Relaxed structures from a DFT study of the 180° domain wall on (11-20) in wurtzite Al0.667Ga0.333N

They can include metastable forms and reference structures, such as a clean host or a free molecule. Learned potentials proposed many of the starting structures, and made any amorphous part.

The alloy with the wall at one place (Al80Ga40N120), relaxed in r2SCAN+rVV10:
240
Lattice="10.096 0 0 0 10.8306 0 0.0001 2.7081 23.5337" pbc="T T T"
N 2.808 2.984 0.814
Ga 4.795 3.008 0.836
Al 9.836 3.005 0.841
N 0.342 4.756 0.789
Al 2.252 4.759 0.833
N 5.387 4.817 0.827
Al 7.3 4.761 0.83
N 2.851 8.403 0.82
Al 4.758 8.405 0.819
Al 9.864 8.412 0.826
N 0.362 10.169 0.8
Al 2.274 10.177 0.825
Ga 7.316 10.176 0.845
N 7.914 3.012 0.87
N 7.964 8.396 0.853
N 5.332 10.167 0.859
N 0.378 7.498 2.341
Al 2.261 7.48 2.348
N 5.334 7.462 2.327
N 2.854 0.288 2.355
Al 4.751 0.283 2.359
N 7.91 0.329 2.374
Ga 9.845 0.291 2.358
N 0.363 2.132 2.382
Al 2.253 2.083 2.362
N 5.404 2.051 2.398
Al 7.3 2.098 2.383
N 7.886 5.639 2.371
N 2.855 5.677 2.372
Al 4.755 5.674 2.359
Ga 9.825 5.676 2.367
Ga 7.274 7.469 2.376
N 2.873 2.974 3.924
Al 4.778 2.97 3.932
N 7.918 2.976 3.947
Al 9.828 2.977 3.949
Al 2.25 4.764 3.924
N 5.399 4.751 3.879
Al 7.301 4.766 3.934
N 2.81 8.413 3.9
Ga 4.757 8.403 3.927
Ga 9.828 8.402 3.937
Al 2.262 10.221 3.922
Ga 7.284 10.22 3.947
N 5.338 10.251 3.925
N 0.354 4.758 3.973
N 7.883 8.385 3.968
N 0.372 10.234 3.969
N 0.352 2.079 5.501
Al 2.258 2.088 5.486
N 5.392 2.089 5.49
Al 7.304 2.083 5.499
N 2.822 5.633 5.493
Ga 4.768 5.665 5.474
N 7.923 5.694 5.456
Al 9.822 5.665 5.503
N 0.282 7.459 5.54
Ga 2.222 7.478 5.495
N 5.428 7.48 5.489
Al 7.32 7.482 5.513
N 2.882 11.133 5.457
Al 4.776 11.13 5.487
N 7.929 11.134 5.529
Al 9.824 11.122 5.494
Al 4.765 2.968 7.043
N 0.291 10.174 7.014
Ga 2.236 10.209 7.042
N 5.416 10.229 7.009
Al 7.312 10.201 7.048
N 7.942 2.94 7.051
N 2.858 2.975 7.056
Al 9.837 2.979 7.054
N 5.369 4.743 7.059
N 0.327 4.778 7.067
Al 2.234 4.768 7.064
Ga 7.315 4.778 7.064
N 2.847 8.371 7.095
Ga 4.788 8.399 7.064
N 7.901 8.396 7.07
Al 9.803 8.384 7.073
N 0.35 2.12 8.621
Al 2.242 2.093 8.618
N 5.416 2.106 8.58
Al 7.312 2.09 8.61
N 2.798 5.684 8.625
Ga 4.761 5.692 8.628
Al 9.837 5.69 8.624
N 0.333 7.491 8.623
Al 2.231 7.487 8.635
Al 7.322 7.493 8.63
N 2.821 11.132 8.644
Ga 4.772 11.11 8.614
N 7.868 11.121 8.594
Ga 9.819 11.106 8.619
N 7.938 5.712 8.652
N 5.426 7.514 8.667
N 7.936 3.008 10.137
N 2.802 2.996 10.18
Ga 4.756 2.987 10.171
Al 9.834 2.998 10.178
N 0.322 4.798 10.191
Al 2.219 4.788 10.186
N 5.438 4.792 10.199
Al 7.333 4.796 10.188
N 7.943 8.349 10.189
N 2.86 8.38 10.181
Al 4.765 8.388 10.195
Al 9.837 8.375 10.188
N 0.374 10.149 10.174
Al 2.265 10.188 10.175
N 5.336 10.177 10.219
Ga 7.282 10.176 10.175
N 5.366 2.031 11.74
N 0.344 2.123 11.748
Al 2.237 2.085 11.746
Ga 7.3 2.099 11.738
N 2.81 5.68 11.748
N 0.346 7.477 11.745
Al 2.239 7.478 11.735
N 5.418 7.537 11.747
Al 7.31 7.475 11.742
N 2.867 11.138 11.695
N 7.915 11.111 11.739
Ga 9.841 11.107 11.742
Ga 4.763 5.709 11.765
N 7.921 5.687 11.759
Al 9.821 5.69 11.757
Al 4.755 11.093 11.76
N 2.893 8.37 13.236
N 2.797 2.982 13.293
Ga 4.784 3.003 13.287
N 7.912 3.014 13.317
Al 9.825 3.015 13.29
Al 2.229 4.75 13.28
N 0.313 4.782 13.291
N 5.41 4.791 13.319
Al 7.321 4.771 13.29
Al 4.798 8.418 13.282
N 7.937 8.373 13.256
Al 9.848 8.386 13.283
N 0.319 10.145 13.295
Ga 2.291 10.177 13.269
N 5.327 10.202 13.308
Ga 7.322 10.174 13.296
Al 2.946 2.079 14.945
N 9.901 2.117 14.949
N 2.344 5.633 14.938
Al 0.428 5.692 14.944
Ga 2.937 7.444 14.938
N 4.928 7.457 14.892
N 9.994 7.472 14.929
Al 5.473 11.139 14.937
N 2.37 11.153 14.938
N 4.86 2.061 14.982
Al 7.991 2.077 14.953
N 7.404 5.65 14.957
Al 5.491 5.697 14.959
Ga 8.005 7.454 14.959
Ga 0.399 11.134 14.955
N 7.388 11.145 14.98
N 2.318 3.011 16.448
N 4.898 10.206 16.448
Al 0.429 3.005 16.475
Al 5.497 3.003 16.464
N 7.394 2.997 16.485
Al 2.961 4.78 16.481
N 4.866 4.785 16.482
Al 8.016 4.779 16.489
N 9.913 4.794 16.483
Al 0.43 8.376 16.482
N 2.318 8.367 16.512
Ga 5.5 8.381 16.476
N 7.442 8.415 16.531
N 9.892 10.148 16.493
Ga 2.968 10.188 16.483
Al 8.01 10.207 16.48
Ga 2.956 2.102 18.048
N 4.898 2.119 18.006
Al 8.018 2.101 18.037
N 9.917 2.128 18.039
Al 0.436 5.683 18.041
N 2.343 5.674 18.044
Al 5.482 5.679 18.039
N 7.393 5.687 18.038
N 4.834 7.446 18.042
Ga 5.498 11.114 18.049
N 7.448 11.136 18.018
Al 2.94 7.473 18.054
Al 8.032 7.473 18.055
N 9.932 7.481 18.052
Ga 0.435 11.111 18.057
N 2.374 11.093 18.086
Al 0.423 2.989 19.61
N 2.323 3.009 19.646
Ga 5.501 2.994 19.613
N 7.457 2.987 19.608
Al 2.957 4.787 19.602
N 4.861 4.831 19.604
Al 8.008 4.793 19.593
N 9.903 4.774 19.574
Al 0.439 8.386 19.608
N 2.338 8.406 19.581
Ga 5.492 8.384 19.607
N 7.441 8.354 19.607
Al 2.952 10.194 19.627
N 4.849 10.211 19.639
Ga 8.028 10.201 19.608
N 9.968 10.183 19.663
N 7.387 5.708 21.129
N 4.817 12.857 21.149
Ga 0.438 5.689 21.178
N 2.374 5.654 21.169
Al 5.489 5.695 21.164
Ga 2.972 7.491 21.184
N 4.909 7.475 21.219
Al 8.018 7.485 21.179
N 9.912 7.529 21.178
Al 0.462 11.11 21.193
N 2.352 11.105 21.178
Al 5.467 11.099 21.183
N 7.357 11.15 21.167
Al 2.934 12.904 21.173
Al 8.034 12.906 21.161
N 9.933 12.9 21.171
Al 0.446 2.987 22.707
N 2.365 2.983 22.711
Ga 5.431 2.983 22.695
N 7.407 2.958 22.675
Al 2.94 4.755 22.712
N 4.851 4.792 22.667
Ga 7.984 4.765 22.708
Al 0.443 8.425 22.709
N 2.354 8.429 22.749
Al 5.482 8.431 22.717
N 7.397 8.365 22.708
Al 2.948 10.187 22.709
N 4.875 10.19 22.71
Ga 8.003 10.173 22.696
N 9.99 10.198 22.721
N 9.964 4.749 22.763
